Relaxed structures: P-3m1 CaMg2Sb2(0001) on P-3m1 CaMg2As2(10-11)

7 cells of CaMg2Sb2(0001) on 4 of CaMg2As2(10-11), with [1-100] along [2-1-1-3]; the film is strained by +4.2% and +1.9% in the plane and −1.8% along its normal. The learned potential PET-MAD placed the film on the substrate, for up to three pairs of terminations. DFT then relaxed up to 6 Å on each side of the interface, with the rest of the substrate held and the rest of the film rigid, and the same atoms of each slab alone.

The interface (48 As, 45 Ca, 90 Mg and 42 Sb atoms), relaxed in r2SCAN+rVV10:
225
Lattice="2.1677 8.031 0 -15.174 8.031 0 0 0 53.76" pbc="T T F"
Mg -6.505 3.81 6.924
Mg -2.169 3.81 6.924
Mg -13.008 11.841 6.924
Mg -8.672 11.841 6.924
As -8.672 5.143 7.357
As -4.336 5.143 7.357
As -0.001 5.143 7.357
As -10.84 13.174 7.357
Ca -10.839 7.335 7.724
Ca -6.504 7.335 7.724
Ca -2.168 7.335 7.724
Ca -13.007 15.366 7.724
As -2.17 1.392 7.902
As -13.008 9.423 7.902
As -8.673 9.423 7.902
As -4.337 9.423 7.902
Mg -4.337 2.651 8.72
Mg -0.001 2.651 8.72
Mg -10.84 10.682 8.72
Mg -6.504 10.682 8.72
Mg -8.672 5.541 9.976
Mg -4.336 5.541 9.976
Mg -0.001 5.541 9.976
Mg -10.839 13.572 9.976
As -10.84 6.877 10.701
As -6.505 6.877 10.701
As -2.169 6.877 10.701
As -13.008 14.908 10.701
Ca -13.007 9.048 10.984
Ca -8.671 9.048 10.984
Ca -4.336 9.048 10.984
Ca 0 9.048 10.984
As -4.336 3.16 11.299
As -0.001 3.16 11.299
As -10.839 11.191 11.299
As -6.504 11.191 11.299
Mg -6.503 4.477 11.984
Mg -2.168 4.477 11.984
Mg -13.006 12.508 11.984
Mg -8.671 12.508 11.984
Mg -10.839 7.329 13.308
Mg -6.503 7.329 13.308
Mg -2.168 7.329 13.308
Mg -13.006 15.36 13.308
As -13.006 8.637 14.031
As -8.671 8.637 14.031
As -4.335 8.637 14.031
As 0 8.637 14.031
Ca -4.335 2.765 14.305
Ca 0 2.765 14.305
Ca -10.839 10.796 14.305
Ca -6.503 10.796 14.305
As -6.503 4.924 14.58
As -2.168 4.924 14.58
As -13.006 12.955 14.58
As -8.671 12.955 14.58
Mg -8.671 6.232 15.303
Mg -4.335 6.232 15.303
Mg 0 6.232 15.303
Mg -10.839 14.263 15.303
Mg -13.006 9.084 16.627
Mg -8.671 9.084 16.627
Mg -4.335 9.084 16.627
Mg 0 9.084 16.627
As -4.335 2.362 17.35
As 0 2.362 17.35
As -10.839 10.393 17.35
As -6.503 10.393 17.35
Ca -6.503 4.52 17.624
Ca -2.168 4.52 17.624
Ca -13.006 12.551 17.624
Ca -8.671 12.551 17.624
As -8.671 6.679 17.899
As -4.335 6.679 17.899
As 0 6.679 17.899
As -10.839 14.71 17.899
Mg -10.839 7.988 18.622
Mg -6.503 7.988 18.622
Mg -2.168 7.988 18.622
Mg -13.006 16.019 18.622
Mg -4.335 2.808 19.946
Mg 0 2.808 19.946
Mg -10.839 10.839 19.946
Mg -6.503 10.839 19.946
As -6.481 4.146 20.608
As -8.681 12.121 20.647
As -2.162 4.148 20.688
As -13.013 12.144 20.697
Ca -8.681 6.266 20.908
Ca -4.333 6.317 20.924
Ca 0.013 6.283 20.961
Ca -10.831 14.256 20.968
As -0.023 0.366 21.238
As -10.867 8.413 21.202
As -6.485 8.439 21.191
As -2.15 8.441 21.224
Mg -2.164 1.744 21.944
Mg -13.04 9.703 21.887
Mg -8.673 9.694 21.925
Mg -4.329 9.78 21.881
Mg -6.572 4.737 23.168
Mg -8.604 12.538 23.243
Mg -2.184 4.693 23.282
Mg -13.006 12.551 23.314
As -8.677 5.969 23.863
As -4.34 6.108 24.021
As 0.033 5.89 24.122
Ca -10.85 7.852 24.151
Ca -6.52 8.145 24.244
As -10.786 13.71 24.151
Ca -2.111 8.114 24.284
As -4.433 10.415 24.388
Ca -12.919 15.9 24.373
As -2.283 2.276 24.506
As -13.113 10.067 24.465
As -8.619 10.113 24.52
Mg -4.472 3.759 25.119
Mg -0.076 3.434 25.221
Mg -10.868 11.162 25.174
Mg -6.643 11.902 25.554
Mg 0.193 6.179 26.845
Mg -4.451 6.672 26.755
Mg -3.965 9.915 26.812
Mg -10.268 13.53 26.882
Mg -8.892 8.659 26.97
Mg -13.374 9.679 27.149
Mg -2.674 2.377 27.165
Sb -9.744 5.862 27.662
Sb -1.916 7.928 27.689
Sb -12.372 15.158 27.736
Sb -6.217 8.77 27.837
Sb -0.211 3.513 28.044
Sb -4.842 4.167 27.96
Sb -10.805 10.584 27.972
Ca -7.071 6.301 29.58
Ca -8.114 11.2 29.601
Ca -2.315 5.305 29.708
Ca -11.549 7.652 29.704
Ca -12.772 12.384 29.715
Ca -0.979 0.744 29.852
Ca -3.545 9.779 29.957
Sb -3.006 2.623 31.545
Sb 0.38 6.095 31.537
Sb -8.883 8.378 31.5
Sb -13.525 9.539 31.539
Sb -5.494 11.795 31.522
Sb -10.12 12.985 31.534
Sb -4.266 7.173 31.553
Mg -0.341 3.404 32.422
Mg -4.986 4.551 32.422
Mg -9.631 5.698 32.422
Mg -1.579 7.993 32.422
Mg -6.224 9.14 32.422
Mg -10.87 10.287 32.422
Mg -12.108 14.877 32.422
Mg -3.009 2.631 34.433
Mg 0.398 6.072 34.433
Mg -4.247 7.22 34.433
Mg -8.893 8.367 34.433
Mg -13.538 9.514 34.433
Mg -5.486 11.809 34.433
Mg -10.131 12.956 34.433
Sb -0.337 3.402 35.312
Sb -4.982 4.549 35.312
Sb -9.627 5.696 35.312
Sb -1.576 7.991 35.312
Sb -6.221 9.138 35.312
Sb -10.866 10.285 35.312
Sb -12.105 14.875 35.312
Ca -1.054 0.723 37.13
Ca -2.293 5.313 37.13
Ca -6.938 6.46 37.13
Ca -11.583 7.607 37.13
Ca -3.531 9.902 37.13
Ca -8.177 11.049 37.13
Ca -12.822 12.196 37.13
Sb -3.011 2.633 38.946
Sb 0.396 6.075 38.946
Sb -4.249 7.222 38.946
Sb -8.894 8.369 38.946
Sb -13.54 9.517 38.946
Sb -5.488 11.811 38.946
Sb -10.133 12.959 38.946
Mg -0.341 3.404 39.825
Mg -4.986 4.551 39.825
Mg -9.631 5.698 39.825
Mg -1.579 7.993 39.825
Mg -6.224 9.14 39.825
Mg -10.87 10.287 39.825
Mg -12.108 14.877 39.825
Mg -3.009 2.631 41.836
Mg 0.398 6.072 41.836
Mg -4.247 7.22 41.836
Mg -8.893 8.367 41.836
Mg -13.538 9.514 41.836
Mg -5.486 11.809 41.836
Mg -10.131 12.956 41.836
Sb -0.337 3.402 42.715
Sb -4.982 4.549 42.715
Sb -9.627 5.696 42.715
Sb -1.576 7.991 42.715
Sb -6.221 9.138 42.715
Sb -10.866 10.285 42.715
Sb -12.105 14.875 42.715
Ca -1.061 0.724 44.475
Ca -2.3 5.313 44.475
Ca -6.945 6.46 44.475
Ca -11.59 7.607 44.475
Ca -3.539 9.902 44.475
Ca -8.184 11.049 44.475
Ca -12.829 12.196 44.475
Sb -3.002 2.629 46.384
Sb 0.405 6.071 46.384
Sb -4.24 7.218 46.384
Sb -8.886 8.366 46.384
Sb -13.531 9.513 46.384
Sb -5.479 11.807 46.384
Sb -10.124 12.955 46.384
Mg -0.329 3.398 46.89
Mg -4.974 4.546 46.89
Mg -9.619 5.693 46.89
Mg -1.568 7.988 46.89
Mg -6.213 9.135 46.89
Mg -10.858 10.282 46.89
Mg -12.096 14.871 46.89

The strained slab of P-3m1 CaMg2Sb2(0001) alone (21 Ca, 42 Mg and 42 Sb atoms), relaxed in r2SCAN+rVV10:
105
Lattice="2.1677 8.031 0 -15.174 8.031 0 0 0 33.6" pbc="T T F"
Mg -3.026 2.63 7.046
Mg 0.38 6.075 7.05
Mg -4.266 7.222 7.043
Mg -8.91 8.369 7.044
Mg -13.554 9.516 7.048
Mg -10.149 12.957 7.048
Mg -5.502 11.808 7.05
Sb -0.354 3.402 7.543
Sb -4.998 4.552 7.54
Sb -9.645 5.698 7.539
Sb -1.593 7.991 7.54
Sb -6.238 9.139 7.542
Sb -10.883 10.286 7.543
Sb -12.121 14.876 7.542
Ca -1.054 0.715 9.448
Ca -2.295 5.301 9.449
Ca -6.938 6.452 9.448
Ca -3.529 9.89 9.449
Ca -8.177 11.037 9.45
Ca -11.582 7.597 9.45
Ca -12.821 12.186 9.451
Sb -3.016 2.626 11.211
Sb 0.39 6.068 11.211
Sb -4.255 7.215 11.211
Sb -8.9 8.362 11.211
Sb -13.545 9.51 11.211
Sb -5.493 11.805 11.21
Sb -10.138 12.952 11.211
Mg -0.345 3.399 12.088
Mg -4.99 4.546 12.088
Mg -9.636 5.694 12.088
Mg -1.584 7.988 12.088
Mg -6.229 9.136 12.088
Mg -10.874 10.283 12.088
Mg -12.113 14.872 12.088
Mg -3.013 2.626 14.099
Mg 0.393 6.068 14.099
Mg -4.252 7.215 14.099
Mg -8.897 8.362 14.099
Mg -13.542 9.509 14.099
Mg -5.491 11.804 14.099
Mg -10.136 12.951 14.099
Sb -0.342 3.397 14.978
Sb -4.987 4.544 14.978
Sb -9.632 5.692 14.978
Sb -1.58 7.986 14.978
Sb -6.226 9.133 14.978
Sb -10.871 10.281 14.978
Sb -12.109 14.87 14.978
Ca -1.059 0.719 16.796
Ca -2.297 5.308 16.796
Ca -6.943 6.455 16.796
Ca -11.588 7.602 16.796
Ca -3.536 9.897 16.796
Ca -8.181 11.044 16.796
Ca -12.826 12.191 16.796
Sb -3.015 2.628 18.613
Sb 0.391 6.07 18.613
Sb -4.254 7.217 18.613
Sb -8.899 8.365 18.613
Sb -13.544 9.512 18.613
Sb -5.493 11.807 18.613
Sb -10.138 12.954 18.613
Mg -0.345 3.399 19.492
Mg -4.99 4.546 19.492
Mg -9.636 5.694 19.492
Mg -1.584 7.988 19.492
Mg -6.229 9.136 19.492
Mg -10.874 10.283 19.492
Mg -12.113 14.872 19.492
Mg -3.013 2.626 21.503
Mg 0.393 6.068 21.503
Mg -4.252 7.215 21.503
Mg -8.897 8.362 21.503
Mg -13.542 9.509 21.503
Mg -5.491 11.804 21.503
Mg -10.136 12.951 21.503
Sb -0.342 3.397 22.381
Sb -4.987 4.544 22.381
Sb -9.632 5.692 22.381
Sb -1.58 7.986 22.381
Sb -6.226 9.133 22.381
Sb -10.871 10.281 22.381
Sb -12.109 14.87 22.381
Ca -1.066 0.719 24.141
Ca -2.305 5.308 24.141
Ca -6.95 6.455 24.141
Ca -11.595 7.603 24.141
Ca -3.543 9.897 24.141
Ca -8.188 11.044 24.141
Ca -12.834 12.192 24.141
Sb -3.006 2.624 26.051
Sb 0.4 6.066 26.051
Sb -4.245 7.213 26.051
Sb -8.89 8.361 26.051
Sb -13.535 9.508 26.051
Sb -5.484 11.803 26.051
Sb -10.129 12.95 26.051
Mg -0.334 3.394 26.557
Mg -4.979 4.541 26.557
Mg -9.624 5.688 26.557
Mg -1.572 7.983 26.557
Mg -6.217 9.13 26.557
Mg -10.862 10.277 26.557
Mg -12.101 14.867 26.557
